Relaxed structures: P21/m ZrSe3(001) on P4mm BaTiO3(100)

3 cells of ZrSe3(001) on 4 of BaTiO3(100), with [100] along [011]; the film is strained by +4.7% and +0.3% in the plane and −0.6% along its normal. The learned potential PET-MAD placed the film on the substrate, for up to three pairs of terminations. DFT then relaxed up to 6 Å on each side of the interface, with the rest of the substrate held and the rest of the film rigid, and the same atoms of each slab alone.

The interface (20 Ba, 60 O, 54 Se, 20 Ti and 18 Zr atoms), relaxed in r2SCAN+rVV10:
172
Lattice="3.9762 4.0379 0 -7.9523 8.0758 0 0 0 60.48" pbc="T T F"
O 0.096 1.929 7.192
O -1.941 3.887 7.214
O 2.035 3.887 7.214
O -3.88 5.967 7.192
O 0.096 5.967 7.192
O -5.917 7.925 7.214
O -1.941 7.925 7.214
O -3.88 10.005 7.192
Ti -2.064 2.096 7.325
Ti 1.912 2.096 7.325
Ti -6.04 6.134 7.325
Ti -2.064 6.134 7.325
Ba -0.019 4.047 9.125
Ba 3.957 4.047 9.125
Ba -3.995 8.085 9.125
Ba -0.019 8.085 9.125
O -1.966 6.004 9.205
O 2.011 6.004 9.205
O -5.942 10.042 9.205
O -1.966 10.042 9.205
O 0.048 1.962 11.192
Ti -2.057 2.101 11.21
Ti 1.919 2.101 11.21
O -1.969 3.935 11.195
O 2.007 3.935 11.195
O -3.928 6 11.192
O 0.048 6 11.192
Ti -6.033 6.139 11.21
Ti -2.057 6.139 11.21
O -5.945 7.973 11.195
O -1.969 7.973 11.195
O -3.928 10.038 11.192
Ba 0 0.013 13.178
Ba -3.976 4.051 13.178
Ba 0 4.051 13.178
O -1.988 6.012 13.178
O 1.988 6.012 13.178
Ba -3.976 8.088 13.178
O -5.964 10.05 13.178
O -1.988 10.05 13.178
O 0 1.974 15.166
Ti -1.988 2.087 15.166
Ti 1.988 2.087 15.166
O -1.988 3.953 15.166
O 1.988 3.953 15.166
O -3.976 6.012 15.166
O 0 6.012 15.166
Ti -5.964 6.125 15.166
Ti -1.988 6.125 15.166
O -5.964 7.991 15.166
O -1.988 7.991 15.166
O -3.976 10.05 15.166
Ba 0 0.013 17.154
Ba -3.976 4.051 17.154
Ba 0 4.051 17.154
O -1.988 6.012 17.154
O 1.988 6.012 17.154
Ba -3.976 8.088 17.154
O -5.964 10.05 17.154
O -1.988 10.05 17.154
O 0 1.974 19.142
Ti -1.988 2.087 19.142
Ti 1.988 2.087 19.142
O -1.988 3.953 19.142
O 1.988 3.953 19.142
O -3.976 6.012 19.142
O 0 6.012 19.142
Ti -5.964 6.125 19.142
Ti -1.988 6.125 19.142
O -5.964 7.991 19.142
O -1.988 7.991 19.142
O -3.976 10.05 19.142
Ba 0.004 0.006 21.121
Ba -3.979 4.05 21.124
Ba -0.001 4.049 21.119
O -1.993 6.015 21.091
O 1.986 6.011 21.087
Ba -3.974 8.084 21.125
O -5.962 10.045 21.09
O -1.988 10.049 21.092
O -0.002 1.979 23.121
O -1.993 3.973 23.138
O 1.989 3.968 23.132
O -3.98 6.018 23.144
O -0.006 6.022 23.126
O -3.979 10.054 23.139
Ti -1.984 2.077 23.172
Ti 1.994 2.074 23.177
Ti -5.958 6.111 23.198
Ti -1.984 6.115 23.189
O -5.965 8.008 23.151
O -1.991 8.011 23.156
Ba 0.004 4.053 25.047
O -1.984 6.007 25.045
O 1.988 6.007 25.024
O -5.974 10.056 25.038
Ba -0.009 0.029 25.06
Ba -3.964 4.048 25.079
Ba -3.979 8.101 25.08
O -1.993 10.051 25.054
Se -1.064 3.245 28.344
Se -3.631 6.035 28.279
Se -1.949 7.679 28.288
Se -6.274 8.718 28.288
Se -4.596 10.364 28.281
Se 0.784 5.084 28.35
Zr 1.159 2.848 29.883
Zr -1.438 5.473 29.885
Zr -4.115 8.2 29.937
Se 3.183 4.835 30.824
Se 0.521 7.534 30.825
Se -2.124 10.222 30.811
Se -0.139 4.16 31.888
Se -2.781 6.843 31.87
Se -5.451 9.557 31.87
Zr 1.853 6.185 32.783
Zr -0.798 8.877 32.783
Zr -3.449 11.569 32.783
Se -0.017 1.646 34.449
Se 2.366 3.958 34.391
Se -2.667 4.338 34.449
Se -0.285 6.65 34.391
Se -5.318 7.03 34.449
Se -2.936 9.342 34.391
Se -0.017 4.228 37.636
Se -2.668 6.92 37.636
Se -5.319 9.612 37.636
Se 1.57 5.961 37.695
Se -1.081 8.653 37.695
Se -3.732 11.345 37.695
Zr 2.082 3.733 39.305
Zr -0.569 6.425 39.305
Zr -3.22 9.117 39.305
Se 0.104 1.719 40.216
Se -2.547 4.411 40.216
Se -5.198 7.103 40.216
Se 0.759 5.079 41.273
Se -1.892 7.771 41.273
Se -4.543 10.463 41.273
Zr -1.218 3.067 42.187
Zr -3.869 5.759 42.187
Zr -6.519 8.451 42.187
Se -0.705 0.84 43.795
Se -3.356 3.532 43.795
Se -6.006 6.224 43.795
Se 0.889 2.566 43.853
Se -1.762 5.258 43.853
Se -4.413 7.949 43.853
Se 0.888 5.147 47.041
Se -1.762 7.84 47.041
Se -4.413 10.531 47.041
Se -1.501 2.843 47.099
Se -4.151 5.535 47.099
Se -6.802 8.227 47.099
Zr 2.987 4.653 48.71
Zr 0.336 7.345 48.71
Zr -2.314 10.037 48.71
Se 1.006 2.638 49.632
Se -1.645 5.33 49.632
Se -4.296 8.022 49.632
Se 1.665 5.999 50.667
Se -0.986 8.691 50.667
Se -3.636 11.383 50.667
Zr -0.309 3.992 51.6
Zr -2.96 6.684 51.6
Zr -5.611 9.376 51.6
Se 0.181 1.813 53.217
Se 1.837 3.467 53.241
Se -2.47 4.505 53.217
Se -0.814 6.16 53.241
Se -5.121 7.197 53.217
Se -3.464 8.851 53.241

The strained slab of P21/m ZrSe3(001) alone (54 Se and 18 Zr atoms), relaxed in r2SCAN+rVV10:
72
Lattice="3.9762 4.0379 0 -7.9523 8.0758 0 0 0 38.4" pbc="T T F"
Se -0.981 3.347 6.735
Se 0.697 4.992 6.747
Se -3.632 6.039 6.735
Se -1.954 7.684 6.747
Se -6.282 8.731 6.735
Se -4.605 10.375 6.747
Zr 1.179 2.819 8.366
Zr -1.471 5.511 8.366
Zr -4.122 8.203 8.366
Se 3.172 4.843 9.27
Se 0.522 7.535 9.27
Se -2.129 10.227 9.27
Se -0.145 4.167 10.337
Se -2.796 6.859 10.337
Se -5.446 9.55 10.337
Zr 1.849 6.191 11.237
Zr -0.801 8.883 11.237
Zr -3.452 11.575 11.237
Se 2.363 3.964 12.845
Se -0.288 6.656 12.845
Se -2.939 9.348 12.845
Se -0.02 1.652 12.904
Se -2.671 4.344 12.904
Se -5.322 7.036 12.904
Se -0.021 4.234 16.091
Se 1.567 5.967 16.15
Se -2.671 6.926 16.091
Se -1.084 8.659 16.15
Se -5.322 9.618 16.091
Se -3.735 11.351 16.15
Zr 2.078 3.739 17.76
Zr -0.573 6.431 17.76
Zr -3.223 9.123 17.76
Se 0.101 1.725 18.671
Se -2.55 4.417 18.671
Se -5.201 7.109 18.671
Se 0.756 5.085 19.728
Se -1.895 7.777 19.728
Se -4.546 10.469 19.728
Zr -1.221 3.073 20.642
Zr -3.872 5.765 20.642
Zr -6.523 8.457 20.642
Se -0.708 0.845 22.25
Se -3.359 3.537 22.25
Se -6.01 6.229 22.25
Se 0.886 2.571 22.308
Se -1.765 5.263 22.308
Se -4.416 7.955 22.308
Se 0.885 5.153 25.495
Se -1.766 7.845 25.495
Se -4.417 10.537 25.495
Se -1.504 2.849 25.554
Se -4.155 5.541 25.554
Se -6.806 8.233 25.554
Zr 2.984 4.659 27.165
Zr 0.333 7.351 27.165
Zr -2.318 10.043 27.165
Se 1.002 2.644 28.087
Se -1.649 5.336 28.087
Se -4.299 8.027 28.087
Se 1.662 6.004 29.122
Se -0.989 8.696 29.122
Se -3.64 11.388 29.122
Zr -0.312 3.998 30.055
Zr -2.963 6.69 30.055
Zr -5.614 9.382 30.055
Se 0.177 1.819 31.672
Se 1.834 3.473 31.695
Se -2.473 4.511 31.672
Se -0.817 6.165 31.695
Se -5.124 7.203 31.672
Se -3.468 8.857 31.695

The interface (20 Ba, 60 O, 54 Se, 20 Ti and 18 Zr atoms), relaxed in r2SCAN+rVV10:
172
Lattice="3.9762 4.0379 0 -7.9523 8.0758 0 0 0 60.48" pbc="T T F"
Ba 0.01 0.02 7.447
Ba -3.967 4.058 7.447
Ba 0.01 4.058 7.447
O -1.995 6.006 7.402
O 1.981 6.006 7.402
Ba -3.966 8.096 7.447
O -5.971 10.044 7.402
O -1.995 10.044 7.402
O -0.009 1.98 9.313
Ti -1.972 2.074 9.295
Ti 2.004 2.074 9.295
O -1.99 3.969 9.305
O 1.986 3.969 9.305
O -3.985 6.018 9.313
O -0.009 6.018 9.313
Ti -5.949 6.112 9.295
Ti -1.972 6.112 9.295
O -5.966 8.007 9.305
O -1.99 8.007 9.305
O -3.985 10.056 9.313
O -1.99 6.01 11.342
O 1.986 6.01 11.342
O -5.966 10.048 11.342
O -1.99 10.048 11.342
Ba 0.004 0.014 11.353
Ba -3.973 4.052 11.353
Ba 0.004 4.052 11.353
Ba -3.973 8.089 11.353
O 0 1.974 13.313
Ti -1.988 2.087 13.313
Ti 1.988 2.087 13.313
O -1.988 3.953 13.313
O 1.988 3.953 13.313
O -3.976 6.012 13.313
O 0 6.012 13.313
Ti -5.964 6.125 13.313
Ti -1.988 6.125 13.313
O -5.964 7.991 13.313
O -1.988 7.991 13.313
O -3.976 10.05 13.313
Ba 0 0.013 15.301
Ba -3.976 4.051 15.301
Ba 0 4.051 15.301
O -1.988 6.012 15.301
O 1.988 6.012 15.301
Ba -3.976 8.088 15.301
O -5.964 10.05 15.301
O -1.988 10.05 15.301
O 0 1.974 17.289
Ti -1.988 2.087 17.289
Ti 1.988 2.087 17.289
O -1.988 3.953 17.289
O 1.988 3.953 17.289
O -3.976 6.012 17.289
O 0 6.012 17.289
Ti -5.964 6.125 17.289
Ti -1.988 6.125 17.289
O -5.964 7.991 17.289
O -1.988 7.991 17.289
O -3.976 10.05 17.289
Ba 0 0.013 19.277
Ba -3.976 4.051 19.277
Ba 0 4.051 19.277
O -1.988 6.012 19.277
O 1.988 6.012 19.277
Ba -3.976 8.088 19.277
O -5.964 10.05 19.277
O -1.988 10.05 19.277
Ti -2.051 2.099 21.243
Ti -2.055 6.146 21.239
O 0.046 1.963 21.267
Ti 1.927 2.098 21.254
O -1.968 3.936 21.26
O 2.008 3.936 21.263
O -3.934 6.007 21.263
O 0.048 6.004 21.254
Ti -6.036 6.139 21.255
O -5.951 7.978 21.267
O -1.974 7.983 21.252
O -3.939 10.041 21.264
O -1.948 6.013 23.226
Ba -0.008 4.041 23.314
Ba 3.962 4.044 23.35
O 2.015 5.989 23.252
Ba -4.012 8.084 23.344
Ba -0.019 8.092 23.306
O -5.943 10.046 23.278
O -1.985 10.039 23.257
Ti -2.069 2.113 25.128
Ti -2.046 6.133 25.093
Ti 1.902 2.116 25.175
O -1.952 3.914 25.175
O -3.867 5.967 25.193
O 0.077 5.975 25.225
O -1.934 7.931 25.212
Ti -2.073 10.149 25.153
O 0.065 1.946 25.265
O 2.021 3.903 25.27
O -5.927 7.901 25.263
O -3.897 9.995 25.285
Se -2.429 2.746 28.106
Se -5.162 5.534 28.066
Se -6.099 9.802 28.088
Se -0.813 4.446 28.171
Se -3.429 7.112 28.188
Se -7.782 8.176 28.186
Zr -2.997 4.919 29.749
Zr -0.297 2.273 29.768
Zr -5.609 7.651 29.765
Se -0.982 6.967 30.649
Se 1.679 4.283 30.66
Se -3.625 9.666 30.659
Se -1.655 3.603 31.729
Se -4.298 6.278 31.727
Se -6.93 9 31.737
Zr 0.35 5.627 32.623
Zr -2.301 8.319 32.623
Zr -4.952 11.011 32.623
Se 0.863 3.399 34.231
Se -1.788 6.091 34.231
Se -4.439 8.783 34.231
Se 2.457 5.125 34.289
Se -0.194 7.817 34.289
Se -2.845 10.509 34.289
Se -1.52 3.669 37.477
Se 0.067 5.403 37.535
Se -4.171 6.361 37.477
Se -2.584 8.095 37.535
Se -6.822 9.053 37.477
Se -5.235 10.786 37.535
Zr 0.579 3.174 39.146
Zr -2.072 5.866 39.146
Zr -4.723 8.558 39.146
Se 2.577 5.198 40.056
Se -0.074 7.89 40.056
Se -2.724 10.582 40.056
Se -0.744 4.52 41.113
Se -3.395 7.212 41.113
Se -6.045 9.904 41.113
Zr 1.255 6.546 42.027
Zr -1.395 9.238 42.027
Zr -4.046 11.93 42.027
Se 1.769 4.319 43.635
Se -0.882 7.011 43.635
Se -3.533 9.703 43.635
Se -0.614 2.007 43.694
Se -3.265 4.699 43.694
Se -5.915 7.391 43.694
Se -0.615 4.589 46.881
Se 0.973 6.322 46.94
Se -3.265 7.281 46.881
Se -1.678 9.014 46.94
Se -5.916 9.973 46.881
Se -4.329 11.706 46.94
Zr 1.484 4.094 48.55
Zr -1.167 6.786 48.55
Zr -3.817 9.478 48.55
Se -0.497 2.079 49.472
Se -3.148 4.771 49.472
Se -5.799 7.463 49.472
Se 0.162 5.44 50.508
Se -2.488 8.132 50.508
Se -5.139 10.824 50.508
Zr -1.812 3.433 51.44
Zr -4.463 6.125 51.44
Zr -7.114 8.817 51.44
Se 0.334 2.909 53.081
Se 2.654 5.292 53.058
Se -2.317 5.601 53.081
Se 0.003 7.984 53.058
Se -4.967 8.293 53.081
Se -2.648 10.676 53.058
